Relaxed crystal structures

Y2TaTe5 (P63/mmc), relaxed in r2SCAN+rVV10:
{"group": "P6_3/mmc", "cell": {"a": 4.138, "c": 34.794}, "sites": [["Y", "4f", "1/3", "2/3", 0.6901], ["Ta", "2a", 0, 0, 0], ["Te", "2c", "1/3", "2/3", 0.25], ["Te", "4e", 0, 0, 0.1413], ["Te", "4f", "1/3", "2/3", 0.0459]]}

Y2TaTe5 (Pnma), relaxed in r2SCAN+rVV10:
{"group": "Pnma", "cell": {"a": 13.1, "b": 8.512, "c": 8.057}, "sites": [["Y", "8d", 0.1802, 0.9925, 0.02], ["Ta", "4c", -0.0072, 0.25, 0.5805], ["Te", "8d", 0.4062, 0.0322, 0.153], ["Te", "4c", 0.1726, 0.25, 0.3284], ["Te", "4c", 0.5017, 0.25, 0.5571], ["Te", "4c", 0.29, 0.25, 0.8086]]}

Y2TaTe5 (P-1), relaxed in r2SCAN+rVV10:
{"group": "P-1", "cell": {"a": 7.48, "b": 7.48, "c": 21.686, "alpha": 90.1, "beta": 95.11, "gamma": 120.01}, "sites": [["Ta", "2i", 0.9995, 0.2525, 0], ["Ta", "2i", 0.5013, 0.2506, 0.0001], ["Te", "2i", 0.3618, 0.4314, 0.0828], ["Te", "2i", 0.8615, 0.4316, 0.0833], ["Te", "2i", 0.3625, 0.9317, 0.0829], ["Te", "2i", 0.8616, 0.9313, 0.0811], ["Te", "2i", -0.0858, -0.0443, 0.2537], ["Te", "2i", 0.2465, 0.622, 0.2499], ["Te", "2i", 0.5798, 0.2887, 0.2501], ["Y", "2i", 0.2761, -0.0312, 0.3259], ["Y", "2i", -0.0605, 0.3056, 0.3259], ["Y", "2i", 0.6027, 0.6321, 0.326], ["Te", "2i", 0.6394, -0.0146, 0.4182], ["Te", "2i", -0.0285, 0.6532, 0.4182], ["Te", "2i", 0.3037, 0.3174, 0.4182], ["Y", "2i", 0.3333, 0.6667, 0.5]]}

Y2TaTe5 (P-1), relaxed in r2SCAN+rVV10:
{"group": "P-1", "cell": {"a": 7.343, "b": 7.574, "c": 21.411, "alpha": 95.96, "beta": 90.64, "gamma": 118.99}, "sites": [["Ta", "2i", 0.9554, 0.1876, -0.0024], ["Ta", "2i", 0.4711, 0.1819, -0.0032], ["Te", "2i", 0.3522, 0.452, 0.0668], ["Te", "2i", 0.8498, 0.4555, 0.07], ["Te", "2i", 0.357, 0.9557, 0.0976], ["Te", "2i", 0.854, 0.9445, 0.0948], ["Y", "2i", 0.0717, 0.3756, 0.1817], ["Te", "2i", 0.4385, 0.401, 0.2491], ["Te", "2i", 0.1035, 0.7471, 0.2484], ["Te", "2i", 0.7575, 0.0826, 0.2557], ["Y", "2i", 0.1276, 0.1063, 0.3316], ["Y", "2i", 0.4524, 0.7595, 0.3313], ["Te", "2i", 0.1513, 0.4678, 0.4184], ["Te", "2i", 0.4733, 0.1251, 0.4168], ["Te", "2i", 0.8157, 0.8087, 0.4158], ["Y", "2i", 0.1626, 0.8268, 0.5]]}

Y2TaTe5 (P312), relaxed in r2SCAN+rVV10:
{"group": "P312", "cell": {"a": 7.464, "c": 21.62}, "sites": [["Ta", "1a", 0, 0, 0], ["Ta", "3j", 0.5086, 0.4914, 0], ["Te", "2h", "1/3", "2/3", 0.0787], ["Te", "6l", 0.8342, 0.1654, 0.0848], ["Te", "2g", 0, 0, 0.2502], ["Te", "2h", "1/3", "2/3", 0.2529], ["Te", "2i", "2/3", "1/3", 0.2501], ["Y", "6l", 0.3333, 0.0025, 0.3255], ["Te", "6l", 0.6663, -0.0004, 0.4182], ["Y", "1b", 0, 0, 0.5], ["Y", "1f", "2/3", "1/3", 0.5]]}

Y2TaTe5 (P-1), relaxed in r2SCAN+rVV10:
{"group": "P-1", "cell": {"a": 7.453, "b": 7.452, "c": 42.811, "alpha": 93.33, "beta": 88.32, "gamma": 119.92}, "sites": [["Ta", "2i", -0.0001, 0.0268, 0.0808], ["Ta", "2i", 0.5104, 0.5165, 0.0808], ["Ta", "2i", 0.5103, 0.0475, 0.0808], ["Ta", "2i", 0.9792, 0.5163, 0.0808], ["Te", "2i", 0.3333, 0.6802, 0.041], ["Te", "2i", 0.8342, 0.1783, 0.0381], ["Te", "2i", 0.8343, 0.681, 0.0381], ["Te", "2i", 0.3316, 0.1784, 0.0381], ["Te", "2i", 0.3331, 0.7066, 0.1202], ["Te", "2i", 0.8341, 0.2064, 0.124], ["Te", "2i", 0.8345, 0.7103, 0.124], ["Te", "2i", 0.3307, 0.2069, 0.124], ["Te", "2i", 0.0008, 0.0686, 0.2074], ["Te", "2i", 0.3335, 0.7358, 0.2087], ["Te", "2i", 0.666, 0.4014, 0.2073], ["Y", "2i", 0.3336, 0.0836, 0.2457], ["Y", "2i", -0.0026, 0.4122, 0.2455], ["Y", "2i", 0.6695, 0.7483, 0.2455], ["Te", "2i", 0.6673, 0.0969, 0.2923], ["Te", "2i", -0.0003, 0.7627, 0.2923], ["Te", "2i", 0.3333, 0.4321, 0.2924], ["Y", "2i", 0.0016, 0.111, 0.3339], ["Y", "2i", 0.6651, 0.4433, 0.334], ["Te", "2i", 0.3331, 0.1241, 0.3752], ["Te", "2i", 0.0001, 0.4581, 0.3753], ["Te", "2i", 0.6674, 0.7923, 0.3753], ["Y", "2i", 0.666, 0.1397, 0.417], ["Y", "2i", 0.0007, 0.8056, 0.417], ["Te", "2i", -0.0021, 0.1511, 0.4585], ["Te", "2i", 0.3337, 0.8201, 0.4584], ["Te", "2i", 0.6704, 0.4868, 0.4588], ["Y", "2i", 0.3345, 0.1697, 0.4999]]}

Y2TaTe5 (P-1), relaxed in r2SCAN+rVV10:
{"group": "P-1", "cell": {"a": 7.448, "b": 7.449, "c": 42.722, "alpha": 88.34, "beta": 88.47, "gamma": 120}, "sites": [["Y", "1a", 0, 0, 0], ["Ta", "2i", -0.0253, -0.0226, 0.0894], ["Ta", "2i", 0.4553, 0.4863, 0.0893], ["Ta", "2i", 0.4581, -0.0568, 0.0891], ["Ta", "2i", 1.0044, 0.4865, 0.0893], ["Te", "2i", 0.3213, 0.6551, 0.0427], ["Te", "2i", 0.815, 0.1577, 0.048], ["Te", "2i", 0.8151, 0.6445, 0.0484], ["Te", "2i", 0.3279, 0.1574, 0.048], ["Te", "2i", 0.2934, 0.6273, 0.1349], ["Te", "2i", 0.7905, 0.1286, 0.13], ["Te", "2i", 0.7926, 0.6242, 0.1284], ["Te", "2i", 0.2976, 0.1281, 0.1299], ["Te", "2i", 0.092, 0.2599, 0.208], ["Te", "2i", 0.4253, 0.9272, 0.2089], ["Te", "2i", 0.7579, 0.5924, 0.2093], ["Y", "2i", 0.4083, 0.244, 0.2495], ["Y", "2i", 0.0816, 0.5788, 0.2494], ["Y", "2i", 0.7465, 0.9169, 0.2494], ["Te", "2i", 0.7305, 0.2343, 0.2926], ["Te", "2i", 0.0634, 0.8963, 0.2926], ["Te", "2i", 0.402, 0.5676, 0.2927], ["Y", "2i", 0.0526, 0.22, 0.333], ["Te", "2i", 0.3738, 0.2064, 0.3747], ["Te", "2i", 0.0397, 0.5414, 0.3743], ["Te", "2i", 0.705, 0.8721, 0.3747], ["Y", "2i", 0.6945, 0.194, 0.4166], ["Y", "2i", 0.0262, 0.8598, 0.4167], ["Y", "2i", 0.358, 0.5257, 0.4166], ["Te", "2i", 0.0128, 0.1783, 0.4592], ["Te", "2i", 0.3475, 0.8473, 0.4588], ["Te", "2i", 0.6785, 0.5129, 0.4588], ["Y", "1g", 0, 0.5, 0.5]]}

Y2TaTe5 (P-1), relaxed in r2SCAN+rVV10:
{"group": "P-1", "cell": {"a": 7.319, "b": 10.767, "c": 7.35, "alpha": 106.1, "beta": 99.19, "gamma": 70.97}, "sites": [["Y", "1a", 0, 0, 0], ["Y", "2i", 0.7982, 0.4057, 0.0031], ["Y", "1h", 0.5, 0.5, 0.5], ["Ta", "2i", 0.5875, 0.8436, 0.0027], ["Te", "2i", 0.3549, 0.0414, 0.2618], ["Te", "2i", 0.1717, 0.4171, 0.244], ["Te", "2i", 0.9187, 0.8411, 0.241], ["Te", "2i", 0.7274, 0.2365, 0.2465], ["Te", "2i", 0.5456, 0.6646, 0.2447]]}

Y2TaTe5 (P-1), relaxed in r2SCAN+rVV10:
{"group": "P-1", "cell": {"a": 6.135, "b": 9.741, "c": 23.337, "alpha": 84.84, "beta": 81.63, "gamma": 71.22}, "sites": [["Ta", "1a", 0, 0, 0], ["Ta", "2i", 0.7964, 0.3601, -0.0059], ["Ta", "2i", 0.5809, 0.8341, 0.0049], ["Te", "2i", 0.273, 0.0032, 0.0873], ["Te", "2i", 0.1059, 0.3942, 0.0643], ["Te", "2i", 0.885, 0.7969, 0.0877], ["Te", "2i", 0.6821, 0.1893, 0.0814], ["Te", "2i", 0.5221, 0.585, 0.0778], ["Y", "2i", 0.1253, 0.0494, 0.2337], ["Y", "2i", 0.8042, 0.7009, 0.236], ["Te", "2i", 0.6309, 0.0349, 0.2354], ["Te", "2i", 0.2964, 0.7255, 0.2219], ["Te", "2i", 0.9565, 0.3781, 0.2312], ["Y", "2i", 0.8962, 0.3576, 0.3628], ["Y", "2i", 0.5646, 0.0193, 0.3685], ["Te", "2i", 0.0645, 0.0243, 0.3643], ["Te", "2i", 0.732, 0.6889, 0.366], ["Te", "2i", 0.3976, 0.3493, 0.3685], ["Y", "2i", 0.6658, 0.6676, 0.4993], ["Te", "1f", 0.5, 0, 0.5], ["Te", "2i", 0.1669, 0.6621, 0.5029]]}

Y2TaTe5 (P-1), relaxed in r2SCAN+rVV10:
{"group": "P-1", "cell": {"a": 7.492, "b": 7.492, "c": 41.17, "alpha": 93.52, "beta": 88.23, "gamma": 119.98}, "sites": [["Ta", "2i", -0.0001, 0.0267, 0.0808], ["Ta", "2i", 0.5219, 0.5065, 0.083], ["Ta", "2i", 0.5211, 0.0705, 0.083], ["Ta", "2i", 0.957, 0.5056, 0.083], ["Te", "2i", 0.3333, 0.6819, 0.0465], ["Te", "2i", 0.8327, 0.1789, 0.0371], ["Te", "2i", 0.8332, 0.6778, 0.0371], ["Te", "2i", 0.3342, 0.1795, 0.0371], ["Te", "2i", 0.3332, 0.7063, 0.1189], ["Te", "2i", 0.8366, 0.2043, 0.1272], ["Te", "2i", 0.8379, 0.7171, 0.1272], ["Te", "2i", 0.3252, 0.2057, 0.1272], ["Te", "2i", 0.0001, 0.0675, 0.2009], ["Te", "2i", 0.3335, 0.7325, 0.1958], ["Te", "2i", 0.6668, 0.4007, 0.2006], ["Y", "2i", 0.3335, 0.0841, 0.2405], ["Y", "2i", -0.0032, 0.411, 0.2405], ["Y", "2i", 0.6701, 0.7475, 0.2405], ["Te", "2i", 0.6614, 0.0924, 0.2857], ["Te", "2i", 0.0039, 0.7612, 0.2857], ["Te", "2i", 0.335, 0.4348, 0.2857], ["Y", "2i", 0.0001, 0.1091, 0.3235], ["Te", "2i", 0.3339, 0.1231, 0.3702], ["Te", "2i", -0.0002, 0.4566, 0.3705], ["Te", "2i", 0.6664, 0.7888, 0.3702], ["Y", "2i", 0.6641, 0.1347, 0.412], ["Y", "2i", 0.0001, 0.805, 0.412], ["Y", "2i", 0.3359, 0.4708, 0.412], ["Te", "2i", 0, 0.1583, 0.4576], ["Te", "2i", 0.3272, 0.8127, 0.4577], ["Te", "2i", 0.6729, 0.4855, 0.4576], ["Y", "2i", 0.3327, 0.1666, 0.5]]}

Y2TaTe5 (P-1), relaxed in r2SCAN+rVV10:
{"group": "P-1", "cell": {"a": 7.415, "b": 7.546, "c": 42.376, "alpha": 94.59, "beta": 87.97, "gamma": 119.33}, "sites": [["Ta", "2i", 0.0085, 0.0499, 0.0808], ["Ta", "2i", 0.51, 0.0535, 0.081], ["Ta", "2i", 0.9575, 0.4487, 0.0787], ["Ta", "2i", 0.4589, 0.4492, 0.0786], ["Te", "2i", 0.1485, 0.3105, 0.0329], ["Te", "2i", 0.6492, 0.3118, 0.0328], ["Te", "2i", 0.1472, 0.8115, 0.044], ["Te", "2i", 0.6464, 0.8118, 0.044], ["Te", "2i", 0.316, 0.1858, 0.1268], ["Te", "2i", 0.8167, 0.1843, 0.1268], ["Te", "2i", 0.3203, 0.6883, 0.1154], ["Te", "2i", 0.8199, 0.6875, 0.1165], ["Te", "2i", -0.0209, 0.0279, 0.2057], ["Te", "2i", 0.3127, 0.6958, 0.2061], ["Te", "2i", 0.6454, 0.3639, 0.2059], ["Y", "2i", 0.3172, 0.0476, 0.2439], ["Y", "2i", -0.0175, 0.3788, 0.2437], ["Y", "2i", 0.6512, 0.7147, 0.244], ["Te", "2i", 0.6548, 0.0724, 0.2907], ["Te", "2i", -0.0146, 0.734, 0.2908], ["Te", "2i", 0.318, 0.4008, 0.2909], ["Y", "2i", -0.01, 0.0866, 0.3327], ["Y", "2i", 0.6541, 0.4227, 0.3332], ["Te", "2i", 0.325, 0.107, 0.3742], ["Te", "2i", -0.0078, 0.4392, 0.3744], ["Te", "2i", 0.6593, 0.7773, 0.3743], ["Y", "2i", 0.6619, 0.1304, 0.4164], ["Y", "2i", -0.0047, 0.7921, 0.4161], ["Te", "2i", -0.0074, 0.1394, 0.4581], ["Te", "2i", 0.3335, 0.8196, 0.458], ["Te", "2i", 0.6691, 0.4815, 0.4585], ["Y", "2i", 0.3359, 0.1727, 0.4999]]}
